Relaxed structures from a DFT study of interstitial H in amorphous In-Ga-Zn oxide (In:Ga:Zn = 5:1:6)

They can include metastable forms and reference structures, such as a clean host or a free molecule. Learned potentials proposed many of the starting structures, and made any amorphous part.

A periodic cell (Ga6HIn30O90Zn36, charge +1), relaxed in r2SCAN:
163
Lattice="12.7285 0 0 0 12.7285 0 0 0 12.7285" pbc="T T T"
O 8.223 2.991 0.038
Zn 0.73 1.795 0.074
O 5.253 7.128 0.21
In 4.851 4.995 0.261
O 0.109 5.449 0.302
Ga 12.474 7.302 0.271
O 11.703 2.415 0.422
Zn 11.264 4.336 0.43
O 8.28 5.901 0.374
In 7.075 10.464 0.422
Zn 4.004 1.175 0.94
Zn 9.229 7.437 0.97
O 11.942 10.011 0.972
O 2.771 5.619 1.077
O 3.416 8.966 1.141
O 9.036 10.524 1.335
O 2.152 1.196 1.4
O 9.723 0.874 1.528
In 10.769 11.735 1.452
Zn 1.366 12.078 1.521
O 5.769 1.379 1.746
In 8.235 4.331 1.808
Zn 5.208 8.356 1.768
O 0.461 7.706 1.938
In 7.739 0.671 2.116
O 10.292 4.133 2.106
O 6.003 4.574 2.058
O 12.389 0.201 2.242
In 1.03 5.539 2.313
O 6.496 9.7 2.301
Zn 1.909 8.936 2.35
In 11.262 2.136 2.519
O 9.98 8 2.683
O 0.316 3.426 2.813
Zn 11.77 9.012 2.75
Zn 8.593 9.475 2.894
O 1.453 10.747 2.936
O 7.834 2.653 3.091
O 5.107 7.177 3.315
In 1.855 2.085 3.365
In 5.666 2.79 3.393
Ga 6.256 5.802 3.47
O 8.085 5.793 3.481
O 7.865 12.079 3.638
O 12.108 6.117 3.715
O 10.857 10.994 3.68
O 3.629 3.04 3.794
O 4.587 12.034 3.816
Zn 12.687 11.9 3.958
In 10.064 6.276 4.053
O 2.309 8.415 4.231
In 6.308 10.784 4.23
O 1.784 5.451 4.258
O 1.788 0.225 4.372
O 10.428 1.475 4.4
In 2.964 10.918 4.38
Zn 9.577 12.461 4.41
Zn 9.132 2.969 4.505
Ga 4.016 7.846 4.644
O 5.596 4.668 4.81
Zn 0.729 7.265 4.784
O 8.185 9.502 4.789
In 12.6 4.349 4.855
O 12.379 9.045 4.881
O 6.063 1.55 5.033
O 4.693 9.524 4.968
O 10.479 4.341 5.102
In 3.418 4.649 5.191
O 0.988 2.632 5.366
Zn 4.681 0.321 5.468
In 10.362 9.764 5.458
O 10.028 7.594 5.799
O 3.897 6.619 5.982
Ga 1.388 0.92 6.069
O 12.688 12.102 6.059
O 8.079 3.471 6.185
Zn 8.124 8.194 6.241
O 5.977 11.55 6.293
O 9.644 11.683 6.267
O 0.153 5.97 6.408
Ga 6.976 1.986 6.512
In 0.638 10.091 6.525
O 2.644 10.917 6.53
O 3.231 0.953 6.712
In 6.375 4.828 6.727
Zn 9.966 3.772 6.912
Zn 4.723 10.183 6.92
O 7.463 6.596 7.093
In 11.058 0.306 7.157
O 2.982 4.197 7.198
In 11.48 7.221 7.333
H 0.039 2.325 7.423
Zn 2.961 7.601 7.371
In 7.759 11.471 7.441
O 5.766 2.947 7.532
O 11.384 9.429 7.473
O 7.798 0.801 7.615
O 1.266 8.514 7.643
O 0.316 1.426 7.669
Zn 3.843 2.501 7.72
Zn 1.306 5.08 7.657
O 7.915 9.447 7.719
O 10.338 2.14 7.864
O 4.535 8.596 7.949
O 10.34 5.384 7.98
Zn 3.182 12.183 8.075
Zn 6.066 7.456 8.291
Zn 8.503 5.77 8.542
O 5.575 5.551 8.565
O 2.17 6.455 8.849
O 0.387 3.887 8.941
O 11.009 11.971 8.947
O 4.618 11.281 9.008
In 8.643 1.868 9.182
Ga 11.216 10.169 9.198
O 8.082 3.886 9.316
In 3.705 5.197 9.325
O 2.478 0.613 9.45
O 11.937 7.023 9.48
O 4.076 3.166 9.571
Zn 6.08 3.566 9.604
In 0.979 2.049 9.691
In 11.525 4.92 9.654
Zn 7.964 9.484 9.692
In 1.216 8.201 9.76
Zn 4.699 9.427 9.803
O 7.614 11.488 9.826
O 6.386 8.367 10.009
O 9.87 9.37 10.194
O 0.051 9.95 10.178
O 6.597 1.585 10.348
O 8.648 6.538 10.301
Zn 10.307 7.494 10.548
In 5.69 12.276 10.517
Zn 11.366 12.712 10.701
O 9.7 1.171 10.791
O 3.14 8.908 10.798
Zn 3.588 2.246 11.142
Zn 2.19 12.449 11.107
O 0.331 0.677 11.164
O 10.541 4.364 11.325
In 8.454 4.616 11.342
O 6.312 4.919 11.343
O 3.378 5.602 11.332
Zn 8.715 12.228 11.277
O 1.747 2.948 11.533
In 6.911 7.116 11.611
O 4.099 0.43 11.779
O 1.031 7.976 11.907
O 5.414 10.578 11.86
O 10.428 11.58 11.991
Zn 0.339 10.026 12.111
Zn 1.857 4.706 12.246
Zn 10.022 9.66 12.337
In 6.44 1.947 12.406
In 3.113 7.438 12.383
O 10.786 7.695 12.448
Zn 3.59 10.289 12.378
Zn 9.915 1.913 12.544
O 8.076 8.69 12.464
O 1.874 11.222 12.528
O 4.591 2.948 12.69
O 7.343 12.624 12.717

A periodic cell (Ga6HIn30O90Zn36, charge +1), relaxed in HSE06:
163
Lattice="12.7285 0 0 0 12.7285 0 0 0 12.7285" pbc="T T T"
O 8.206 2.995 0.03
O 7.346 12.626 0.016
Zn 0.727 1.805 0.066
O 5.259 7.121 0.21
In 4.869 4.998 0.254
O 0.11 5.441 0.317
Ga 12.483 7.29 0.265
O 11.692 2.401 0.414
Zn 11.265 4.322 0.424
O 8.282 5.889 0.379
In 7.083 10.467 0.436
Zn 3.998 1.196 0.93
Zn 9.229 7.433 0.96
O 11.934 10.016 0.961
O 2.769 5.62 1.078
O 3.415 8.947 1.14
O 9.04 10.513 1.335
O 2.146 1.209 1.412
In 10.756 11.732 1.442
O 9.71 0.863 1.522
Zn 1.368 12.084 1.53
O 5.769 1.394 1.747
In 8.233 4.327 1.803
Zn 5.211 8.35 1.772
O 0.452 7.706 1.931
In 7.735 0.687 2.128
O 10.276 4.096 2.091
O 6 4.58 2.062
O 12.372 0.179 2.229
In 1.029 5.542 2.312
O 6.494 9.712 2.302
Zn 1.911 8.93 2.361
In 11.258 2.121 2.502
O 9.966 7.988 2.688
Zn 11.743 9.002 2.72
O 0.308 3.416 2.809
Zn 8.597 9.48 2.907
O 1.476 10.75 2.948
O 7.817 2.664 3.085
O 5.143 7.191 3.333
In 1.854 2.106 3.373
In 5.659 2.798 3.392
Ga 6.268 5.797 3.473
O 8.096 5.777 3.484
O 7.852 12.09 3.636
O 12.099 6.111 3.709
O 10.85 10.977 3.685
O 3.629 3.05 3.8
O 4.597 12.053 3.824
Zn 12.679 11.891 3.953
In 10.063 6.279 4.063
O 1.766 5.414 4.247
O 2.297 8.366 4.213
In 6.301 10.793 4.219
O 1.776 0.245 4.364
O 10.408 1.478 4.356
In 2.967 10.969 4.377
Zn 9.576 12.452 4.41
Zn 9.135 2.983 4.487
Ga 4.009 7.854 4.628
In 12.596 4.348 4.838
O 5.594 4.682 4.818
Zn 0.715 7.257 4.78
O 8.197 9.514 4.801
O 12.384 9.056 4.906
O 4.662 9.544 4.932
O 6.061 1.58 5.041
O 10.49 4.345 5.103
In 3.416 4.667 5.182
O 0.96 2.629 5.364
Zn 4.703 0.333 5.479
In 10.377 9.764 5.467
O 10.03 7.594 5.8
O 3.883 6.63 5.961
Ga 1.387 0.927 6.063
O 12.696 12.089 6.064
O 8.084 3.476 6.185
Zn 8.133 8.203 6.257
O 5.981 11.538 6.284
O 9.657 11.682 6.276
O 0.148 5.981 6.412
Ga 6.983 2.001 6.515
In 0.651 10.081 6.529
O 2.645 10.934 6.51
O 3.229 0.961 6.71
In 6.376 4.835 6.723
Zn 9.972 3.751 6.905
Zn 4.695 10.184 6.888
O 7.469 6.589 7.101
In 11.079 0.273 7.18
O 2.975 4.205 7.171
In 11.459 7.197 7.332
H 0.037 2.309 7.418
Zn 2.98 7.6 7.379
In 7.757 11.475 7.423
O 5.776 2.965 7.529
O 11.396 9.399 7.482
O 7.77 0.799 7.624
O 0.321 1.418 7.669
Zn 3.846 2.529 7.702
Zn 1.303 5.077 7.665
O 1.324 8.566 7.684
O 7.927 9.469 7.722
O 10.323 2.098 7.843
O 4.558 8.605 7.934
O 10.336 5.361 7.983
Zn 3.186 12.207 8.085
Zn 6.076 7.457 8.302
O 5.562 5.558 8.547
Zn 8.502 5.748 8.554
O 0.369 3.878 8.947
O 2.18 6.449 8.852
O 4.601 11.293 9.031
O 11.046 11.942 8.953
In 8.644 1.856 9.174
Ga 11.229 10.141 9.203
O 8.082 3.862 9.334
In 3.718 5.211 9.339
O 2.478 0.643 9.458
O 11.926 7.004 9.467
O 4.079 3.189 9.56
Zn 6.083 3.553 9.598
In 0.974 2.052 9.693
In 11.517 4.915 9.652
Zn 7.962 9.502 9.692
In 1.226 8.194 9.766
Zn 4.691 9.426 9.785
O 7.603 11.495 9.834
O 6.389 8.369 10.017
O 9.873 9.363 10.196
O 0.05 9.915 10.193
O 8.644 6.53 10.306
O 6.586 1.567 10.366
In 5.685 12.269 10.527
Zn 10.303 7.489 10.555
Zn 11.36 12.704 10.706
O 9.693 1.172 10.779
O 3.152 8.892 10.809
Zn 3.6 2.258 11.128
Zn 2.194 12.472 11.118
O 0.327 0.687 11.152
O 10.532 4.381 11.317
In 8.447 4.619 11.348
O 6.317 4.948 11.338
O 3.386 5.604 11.339
Zn 8.701 12.242 11.284
O 1.752 2.95 11.526
In 6.913 7.123 11.612
O 4.099 0.442 11.778
O 1.044 7.948 11.902
O 5.425 10.602 11.888
O 10.414 11.586 11.995
Zn 0.364 10.017 12.119
Zn 1.867 4.705 12.252
Zn 10.029 9.661 12.335
In 6.442 1.933 12.412
In 3.123 7.428 12.389
Zn 3.598 10.273 12.385
Zn 9.895 1.908 12.545
O 10.796 7.689 12.452
O 8.067 8.689 12.474
O 1.885 11.226 12.532
O 4.613 2.959 12.676

A periodic cell (Ga6HIn30O90Zn36, charge +1), relaxed in r2SCAN:
163
Lattice="12.7285 0 0 0 12.7285 0 0 0 12.7285" pbc="T T T"
O 5.23 7.106 0.228
O 11.711 2.375 0.343
In 4.82 4.969 0.253
O 0.09 5.426 0.309
Ga 12.458 7.283 0.286
Zn 11.254 4.31 0.389
O 8.3 5.888 0.361
In 7.028 10.44 0.438
Zn 3.958 1.173 0.921
Zn 9.195 7.452 0.976
O 2.748 5.56 1.057
O 12.048 10.049 1.062
O 3.378 8.957 1.151
O 9.008 10.496 1.304
O 2.092 1.172 1.361
O 9.724 0.858 1.532
In 10.751 11.693 1.462
Zn 1.296 12.047 1.507
O 5.737 1.358 1.722
In 8.208 4.298 1.73
Zn 5.182 8.342 1.776
O 0.478 7.683 1.945
O 10.264 4.047 2.05
O 6.003 4.563 2.035
In 7.718 0.655 2.071
O 12.341 0.184 2.309
In 1.023 5.519 2.293
O 6.398 9.739 2.291
In 11.272 2.132 2.418
Zn 1.87 8.983 2.363
O 9.967 7.98 2.675
Zn 11.776 8.967 2.779
O 0.272 3.374 2.887
O 7.807 2.636 3.036
Zn 8.75 9.593 2.973
O 1.465 10.811 3.002
In 1.833 2.033 3.327
O 5.169 7.173 3.338
In 5.633 2.764 3.362
Ga 6.257 5.749 3.476
O 8.11 5.608 3.561
O 10.673 10.915 3.626
O 7.793 12.097 3.618
O 3.595 3.025 3.694
O 12.074 6.078 3.686
O 4.527 12.015 3.857
Zn 12.66 11.872 4.001
In 10.055 6.32 4.068
O 1.812 5.558 4.209
O 2.366 8.482 4.247
In 6.287 10.736 4.225
O 10.301 1.472 4.338
Zn 8.928 3.313 4.418
In 2.985 10.815 4.444
Zn 9.449 12.337 4.492
O 1.53 0.364 4.566
Ga 4.046 7.802 4.665
O 5.541 4.618 4.785
Zn 0.755 7.257 4.76
O 12.394 8.943 4.825
O 8.165 9.542 4.796
In 12.615 4.401 4.876
O 6.075 1.581 5.025
O 4.727 9.474 5.034
H 10.789 1.776 5.115
O 10.505 4.26 5.113
In 3.311 4.541 5.195
Zn 4.756 0.295 5.493
O 1.319 2.978 5.452
In 10.493 9.841 5.553
O 10.03 7.609 5.792
O 12.213 11.551 5.905
O 3.907 6.547 5.975
Ga 1.562 1.275 6.178
O 8.071 3.537 6.188
Zn 8.145 8.234 6.224
O 5.965 11.539 6.289
O 9.56 11.697 6.343
O 0.177 5.961 6.416
Ga 6.98 2.047 6.503
In 0.689 9.986 6.522
O 2.629 10.939 6.557
O 3.367 1.026 6.736
In 6.263 4.915 6.707
Zn 9.97 3.691 6.936
O 7.481 6.603 7.047
Zn 4.739 10.178 6.977
In 11.198 0.15 7.262
O 3.077 4.226 7.274
In 11.445 7.139 7.339
Zn 2.998 7.525 7.388
O 5.807 3.024 7.538
O 11.374 9.294 7.535
In 7.717 11.469 7.471
O 7.675 0.809 7.632
O 0.418 0.998 7.577
Zn 1.332 5.023 7.662
O 1.322 8.47 7.663
O 7.79 9.417 7.737
O 10.317 2.002 7.789
Zn 3.935 2.522 7.812
O 10.328 5.323 7.972
O 4.532 8.569 7.967
Zn 3.151 12.212 8.063
Zn 6.145 7.532 8.273
Zn 8.476 5.725 8.506
O 5.631 5.621 8.601
O 0.359 3.824 8.864
O 2.164 6.409 8.871
O 4.588 11.259 8.99
O 10.921 11.847 9.015
In 8.646 1.796 9.161
Ga 11.204 10.059 9.235
O 8.121 3.831 9.317
In 3.762 5.221 9.34
O 2.599 0.703 9.473
In 0.897 1.933 9.455
O 11.927 6.96 9.498
O 4.181 3.205 9.626
Zn 6.137 3.562 9.6
In 11.543 4.858 9.636
Zn 7.943 9.469 9.706
In 1.216 8.147 9.773
Zn 4.67 9.402 9.819
O 7.607 11.47 9.826
O 6.366 8.37 10.043
O 9.833 9.29 10.213
O 0.041 9.885 10.203
O 6.605 1.535 10.34
O 8.62 6.505 10.273
In 5.669 12.253 10.495
Zn 10.296 7.412 10.569
Zn 11.364 12.637 10.723
O 9.713 1.123 10.776
O 3.116 8.888 10.816
O 0.338 0.633 11.042
Zn 3.523 2.214 11.086
Zn 2.208 12.46 11.089
O 10.533 4.359 11.307
In 8.452 4.595 11.318
O 3.376 5.605 11.337
Zn 8.701 12.207 11.286
O 1.696 2.945 11.407
O 6.315 4.906 11.36
In 6.881 7.084 11.606
O 4.106 0.415 11.782
O 5.388 10.566 11.846
O 1.018 7.941 11.921
O 10.418 11.531 12.011
Zn 0.333 9.992 12.127
Zn 1.852 4.662 12.203
Zn 9.928 9.63 12.292
In 6.379 1.922 12.376
In 3.093 7.42 12.405
Zn 3.569 10.278 12.385
Zn 9.888 1.885 12.52
O 10.777 7.715 12.465
O 8.031 8.658 12.476
O 1.856 11.229 12.511
Zn 0.735 1.785 12.657
O 4.534 2.929 12.672
O 8.193 2.948 12.723
O 7.337 12.602 12.722

A periodic cell (Ga6HIn30O90Zn36, charge +1), relaxed in HSE06:
163
Lattice="12.7285 0 0 0 12.7285 0 0 0 12.7285" pbc="T T T"
O 7.33 12.614 0.033
O 5.226 7.098 0.225
In 4.837 4.974 0.26
O 0.075 5.432 0.341
Ga 12.446 7.293 0.309
O 11.71 2.345 0.374
Zn 11.267 4.275 0.388
O 8.316 5.873 0.386
In 7.014 10.453 0.438
Zn 3.977 1.174 0.918
Zn 9.176 7.486 0.917
O 12.062 10.052 1.029
O 2.74 5.549 1.073
O 3.351 8.921 1.145
O 9.004 10.518 1.258
O 2.111 1.16 1.367
In 10.757 11.695 1.401
O 9.713 0.844 1.549
Zn 1.315 12.016 1.514
In 8.227 4.254 1.702
O 5.757 1.381 1.75
Zn 5.169 8.337 1.774
O 10.256 3.98 2.033
O 6.052 4.586 2.046
O 0.43 7.657 1.995
In 7.723 0.677 2.116
O 12.345 0.121 2.241
O 6.302 9.807 2.248
In 1 5.495 2.296
Zn 1.862 8.949 2.383
In 11.272 2.092 2.453
O 9.957 8.066 2.596
Zn 11.791 9.079 2.782
O 0.288 3.374 2.872
Zn 8.822 9.727 2.999
O 1.483 10.796 3.03
O 7.827 2.669 3.096
In 1.866 2.075 3.29
In 5.644 2.783 3.376
O 5.243 7.191 3.361
Ga 6.287 5.742 3.494
O 10.638 10.807 3.613
O 7.829 12.083 3.623
O 3.61 3.08 3.667
O 8.177 5.565 3.655
O 11.955 5.995 3.748
O 4.537 11.996 3.874
In 10.027 6.559 3.997
Zn 12.681 11.992 4.021
O 1.762 5.576 4.199
O 2.398 8.464 4.247
In 6.292 10.72 4.213
O 10.754 1.171 4.38
In 3.021 10.769 4.431
O 1.518 0.45 4.537
Zn 8.781 3.677 4.456
Zn 9.498 12.363 4.478
Ga 4.074 7.79 4.665
O 5.557 4.632 4.794
Zn 0.733 7.222 4.765
O 12.408 8.898 4.845
O 8.077 9.505 4.751
H 10.636 2.008 4.889
In 12.569 4.341 4.884
O 6.07 1.62 5.044
O 4.739 9.461 5.042
O 10.614 3.679 5.155
In 3.256 4.54 5.193
O 1.396 3.05 5.445
Zn 4.781 0.293 5.495
In 10.551 9.868 5.594
O 10.002 7.646 5.8
O 12.228 11.503 5.892
O 3.905 6.526 5.96
Ga 1.579 1.335 6.151
Zn 8.105 8.271 6.235
O 8.05 3.622 6.263
O 5.973 11.541 6.284
O 9.57 11.688 6.331
O 0.137 5.918 6.423
Ga 6.976 2.108 6.513
In 0.723 9.958 6.501
O 2.627 10.942 6.522
O 3.368 1.04 6.726
In 6.181 4.966 6.733
Zn 9.991 3.556 6.991
Zn 4.749 10.181 6.975
O 7.449 6.618 7.069
In 11.214 0.174 7.203
O 3.079 4.246 7.282
In 11.425 7.11 7.332
Zn 3.013 7.513 7.398
In 7.724 11.506 7.438
O 0.414 1.05 7.524
O 5.794 3.06 7.548
O 11.388 9.251 7.534
O 7.67 0.842 7.611
Zn 1.311 5.003 7.678
O 1.353 8.481 7.677
O 7.794 9.473 7.73
Zn 3.932 2.537 7.814
O 10.313 1.929 7.933
O 10.317 5.275 7.932
O 4.537 8.57 7.962
Zn 3.136 12.223 8.04
Zn 6.142 7.536 8.306
Zn 8.472 5.679 8.489
O 5.588 5.638 8.629
O 0.348 3.813 8.902
O 2.154 6.401 8.877
O 4.563 11.266 8.99
O 11.007 11.835 8.956
In 8.598 1.766 9.204
Ga 11.222 10.052 9.217
In 0.876 1.913 9.439
O 8.109 3.809 9.354
In 3.732 5.211 9.362
O 2.573 0.705 9.454
O 11.901 6.921 9.47
O 4.178 3.213 9.636
Zn 6.128 3.585 9.609
In 11.505 4.833 9.617
Zn 7.937 9.508 9.691
In 1.211 8.123 9.773
Zn 4.649 9.403 9.811
O 7.6 11.503 9.828
O 6.368 8.392 10.05
O 9.836 9.296 10.186
O 0.042 9.837 10.196
O 8.613 6.492 10.26
O 6.588 1.515 10.351
In 5.651 12.249 10.479
Zn 10.287 7.417 10.55
Zn 11.333 12.654 10.671
O 9.685 1.117 10.805
O 3.113 8.853 10.822
O 0.321 0.637 11.022
Zn 3.525 2.241 11.107
Zn 2.209 12.479 11.085
O 10.527 4.36 11.305
In 8.451 4.609 11.325
Zn 8.679 12.215 11.32
O 1.698 2.936 11.43
O 6.324 4.944 11.373
O 3.372 5.589 11.355
In 6.868 7.093 11.591
O 4.113 0.439 11.772
O 5.384 10.591 11.841
O 1.014 7.912 11.932
O 10.424 11.53 11.98
Zn 0.369 9.984 12.108
Zn 1.848 4.652 12.226
Zn 9.928 9.638 12.254
In 6.388 1.89 12.382
In 3.083 7.396 12.409
O 10.781 7.726 12.444
Zn 3.573 10.246 12.389
Zn 9.885 1.88 12.546
O 8.005 8.666 12.458
O 1.878 11.23 12.498
Zn 0.725 1.766 12.653
O 4.578 2.939 12.684
O 8.177 2.945 12.71

A periodic cell (Ga6HIn30O90Zn36, charge +1), relaxed in r2SCAN:
163
Lattice="12.7285 0 0 0 12.7285 0 0 0 12.7285" pbc="T T T"
Zn 0.659 1.911 0.01
O 4.576 2.984 0.044
O 8.221 3.034 0.115
O 7.331 12.639 0.055
O 5.26 7.169 0.225
Ga 12.424 7.291 0.203
In 4.903 5.034 0.254
O 8.166 5.945 0.391
O 0.195 5.486 0.454
In 7.037 10.456 0.463
O 11.674 2.473 0.636
Zn 11.323 4.418 0.657
O 11.864 10.047 0.802
Zn 9.15 7.475 0.949
Zn 3.994 1.202 1.001
O 2.856 5.739 1.072
O 3.317 8.991 1.129
O 9 10.456 1.351
In 10.683 11.706 1.365
O 2.111 1.258 1.464
Zn 1.334 12.12 1.538
O 9.71 0.862 1.556
O 5.78 1.415 1.798
Zn 5.11 8.376 1.795
In 8.211 4.416 1.858
O 0.26 7.888 1.864
In 7.719 0.635 2.148
O 5.944 4.585 2.147
O 10.259 4.603 2.245
O 12.313 0.004 2.301
O 6.24 9.829 2.261
In 1.223 6.026 2.399
Zn 1.813 9.046 2.352
Zn 11.554 9.066 2.538
In 11.261 1.854 2.673
O 9.929 7.924 2.654
H 3.183 4.749 2.773
O 1.466 10.82 3.033
O 7.943 2.664 3.066
Zn 8.717 9.609 3.06
O 0.083 3.072 3.228
In 1.945 2.189 3.398
O 2.477 4.572 3.423
O 5.13 7.222 3.379
In 5.809 2.802 3.461
O 8.035 5.746 3.618
Ga 6.226 5.822 3.57
O 10.748 10.649 3.6
O 7.827 11.936 3.572
O 2.139 7.6 3.685
O 12.385 6.004 3.822
O 4.54 12.144 3.844
In 10.148 6.168 3.882
Zn 12.584 11.757 4.016
O 3.863 2.475 4.221
In 6.153 10.715 4.218
O 10.333 1.315 4.547
Ga 3.78 7.718 4.523
In 2.856 11.246 4.516
O 1.573 0.427 4.616
Zn 9.135 2.927 4.572
Zn 9.353 12.371 4.577
O 7.854 9.383 4.723
O 5.535 4.641 4.887
O 4.152 9.494 4.851
O 6.353 1.442 5.004
In 12.524 4.244 4.974
Zn 0.629 7.323 4.996
O 12.687 9.085 5.082
Zn 4.583 0.743 5.24
O 10.466 4.321 5.167
In 3.39 4.359 5.403
O 1.471 3.128 5.588
In 10.678 9.81 5.596
O 10.177 7.618 5.681
O 3.479 6.484 5.84
O 12.215 11.616 5.936
Zn 8.24 8.168 6.131
Ga 1.588 1.349 6.238
O 8.134 3.402 6.248
O 5.929 11.343 6.262
O 9.535 11.547 6.329
O 0.244 5.912 6.449
Ga 7.037 1.903 6.589
O 2.626 11.077 6.651
O 3.387 1.091 6.799
In 6.479 4.795 6.75
In 0.718 10.139 6.774
Zn 4.549 10.133 6.83
Zn 9.987 3.712 7.006
O 7.623 6.54 7.019
In 11.116 0.275 7.13
In 11.445 7.107 7.358
Zn 3.028 7.49 7.426
In 7.661 11.315 7.437
O 3.128 4.205 7.474
O 0.374 1.103 7.562
O 5.854 2.929 7.57
O 11.41 9.279 7.604
O 7.75 0.669 7.7
O 1.422 8.532 7.732
Zn 1.364 5.029 7.781
O 7.839 9.264 7.766
O 10.321 2.054 7.904
O 4.586 8.547 7.866
Zn 3.981 2.484 7.995
O 10.367 5.326 8.049
Zn 3.239 12.294 8.134
Zn 6.279 7.6 8.186
O 5.693 5.663 8.519
Zn 8.503 5.742 8.569
O 2.224 6.421 8.931
O 10.99 11.945 8.947
O 0.339 3.859 8.958
O 4.592 11.304 9.068
In 8.648 1.783 9.211
Ga 11.207 10.155 9.241
O 8.166 3.842 9.389
In 3.871 5.251 9.371
O 2.576 0.787 9.516
In 0.841 1.95 9.48
O 11.965 6.96 9.511
Zn 6.207 3.561 9.689
Zn 4.676 9.417 9.737
O 4.282 3.226 9.752
In 11.529 4.874 9.77
In 1.231 8.167 9.781
Zn 7.952 9.481 9.766
O 7.592 11.453 9.866
O 6.348 8.377 10.015
O 9.866 9.343 10.213
O 0.079 9.953 10.155
O 8.651 6.519 10.313
O 6.654 1.54 10.423
Zn 10.314 7.47 10.51
In 5.676 12.274 10.565
Zn 11.322 12.707 10.696
O 3.138 8.945 10.791
O 9.714 1.213 10.866
O 0.288 0.727 11.13
Zn 3.511 2.309 11.208
Zn 2.209 12.57 11.159
O 6.338 4.932 11.343
Zn 8.647 12.279 11.301
In 8.497 4.637 11.407
O 3.424 5.611 11.359
O 1.695 3.013 11.529
O 10.591 4.378 11.495
In 6.89 7.133 11.593
O 4.093 0.479 11.851
O 1.03 7.962 11.902
O 5.394 10.605 11.888
O 10.339 11.585 11.954
Zn 0.383 10.05 12.063
Zn 1.887 4.741 12.303
In 3.147 7.476 12.348
Zn 9.994 9.639 12.284
O 10.729 7.635 12.417
O 8.051 8.722 12.415
Zn 3.58 10.326 12.395
In 6.427 1.969 12.46
O 1.861 11.292 12.549
Zn 9.932 2 12.596

A periodic cell (Ga6HIn30O90Zn36, charge +1), relaxed in HSE06:
163
Lattice="12.7285 0 0 0 12.7285 0 0 0 12.7285" pbc="T T T"
O 4.608 2.991 0.032
O 8.215 3.047 0.117
O 7.341 12.648 0.09
In 4.92 5.037 0.241
O 5.271 7.162 0.223
Ga 12.433 7.281 0.196
O 8.151 5.944 0.386
O 0.201 5.485 0.469
In 7.043 10.467 0.485
O 11.659 2.473 0.649
Zn 11.321 4.421 0.66
O 11.829 10.039 0.775
Zn 9.156 7.461 0.938
Zn 3.996 1.217 0.989
O 2.866 5.739 1.071
O 3.32 8.977 1.121
In 10.662 11.702 1.339
O 8.997 10.455 1.379
O 2.112 1.262 1.477
O 9.707 0.854 1.554
Zn 1.347 12.126 1.55
O 5.785 1.427 1.804
Zn 5.112 8.373 1.8
In 8.204 4.432 1.859
O 0.258 7.899 1.851
In 7.723 0.653 2.167
O 5.94 4.594 2.153
O 10.236 4.671 2.225
Zn 1.82 9.049 2.347
O 6.215 9.851 2.258
O 12.295 12.685 2.292
In 1.229 6.046 2.387
Zn 11.517 9.055 2.493
In 11.279 1.801 2.667
O 9.914 7.91 2.656
H 3.151 4.747 2.754
O 1.482 10.821 3.044
O 7.934 2.682 3.054
Zn 8.724 9.586 3.083
O 0.069 3.035 3.237
In 1.94 2.191 3.398
O 2.455 4.582 3.412
O 5.133 7.227 3.39
In 5.806 2.818 3.45
O 8.028 5.748 3.622
Ga 6.222 5.825 3.576
O 10.755 10.61 3.636
O 7.817 11.967 3.588
O 2.138 7.598 3.664
O 12.391 6.001 3.812
In 10.142 6.162 3.874
O 4.54 12.143 3.864
Zn 12.581 11.706 4.015
O 3.855 2.509 4.197
In 6.159 10.729 4.211
O 10.315 1.31 4.505
Ga 3.771 7.723 4.511
In 2.861 11.255 4.521
O 1.585 0.442 4.613
Zn 9.134 2.925 4.561
Zn 9.376 12.338 4.576
O 7.81 9.367 4.713
O 4.126 9.494 4.846
In 12.522 4.245 4.946
O 5.525 4.662 4.901
O 6.331 1.486 5.007
Zn 0.638 7.31 4.991
O 12.727 9.078 5.131
Zn 4.563 0.781 5.217
O 10.476 4.32 5.158
In 3.376 4.381 5.384
O 1.46 3.146 5.58
In 10.727 9.796 5.626
O 10.179 7.625 5.686
O 3.428 6.498 5.82
O 12.239 11.602 5.954
Zn 8.235 8.178 6.137
Ga 1.585 1.366 6.229
O 8.136 3.403 6.244
O 5.949 11.322 6.258
O 9.561 11.531 6.336
O 0.227 5.914 6.453
Ga 7.04 1.91 6.587
O 2.634 11.096 6.639
In 6.479 4.796 6.75
O 3.38 1.11 6.794
In 0.751 10.136 6.791
Zn 4.55 10.124 6.805
Zn 9.992 3.69 6.995
O 7.619 6.533 7.037
In 11.135 0.247 7.152
O 3.127 4.219 7.447
In 11.423 7.08 7.357
Zn 3.044 7.49 7.435
In 7.672 11.317 7.415
O 0.369 1.123 7.549
O 5.875 2.939 7.578
O 11.436 9.244 7.618
O 7.74 0.668 7.695
Zn 1.352 5.018 7.782
O 1.501 8.601 7.797
O 7.863 9.286 7.766
O 10.303 2.016 7.884
O 4.607 8.548 7.858
Zn 3.994 2.514 7.969
O 10.366 5.301 8.051
Zn 3.247 12.309 8.13
Zn 6.279 7.585 8.205
O 5.668 5.657 8.504
Zn 8.506 5.72 8.579
O 2.223 6.414 8.927
O 11.034 11.915 8.949
O 0.336 3.849 8.981
O 4.578 11.315 9.092
In 8.641 1.777 9.201
Ga 11.223 10.126 9.246
O 8.167 3.823 9.405
In 3.862 5.25 9.37
O 2.556 0.787 9.512
In 0.839 1.94 9.469
O 11.954 6.937 9.502
O 4.275 3.238 9.738
Zn 6.203 3.562 9.7
Zn 4.67 9.415 9.719
In 11.524 4.865 9.767
In 1.241 8.156 9.794
Zn 7.951 9.499 9.756
O 7.582 11.464 9.871
O 6.355 8.378 10.023
O 9.869 9.334 10.21
O 0.075 9.917 10.177
O 8.648 6.511 10.317
O 6.647 1.524 10.446
Zn 10.312 7.463 10.516
In 5.67 12.271 10.571
Zn 11.306 12.705 10.694
O 3.156 8.931 10.807
O 9.702 1.219 10.855
O 0.272 0.744 11.118
Zn 3.524 2.319 11.202
Zn 2.203 12.582 11.167
O 6.345 4.947 11.336
Zn 8.624 12.298 11.306
In 8.493 4.642 11.411
O 3.436 5.615 11.357
O 1.709 3.015 11.545
O 10.585 4.39 11.486
In 6.899 7.145 11.597
O 4.08 0.487 11.848
O 1.046 7.934 11.899
O 5.41 10.638 11.918
O 10.314 11.591 11.952
Zn 0.403 10.038 12.075
Zn 1.901 4.745 12.308
Zn 9.988 9.637 12.271
In 3.165 7.467 12.35
O 10.739 7.619 12.419
O 8.052 8.733 12.428
Zn 3.591 10.315 12.394
In 6.441 1.961 12.473
Zn 9.916 2 12.598
O 1.864 11.291 12.555
Zn 0.641 1.93 12.724
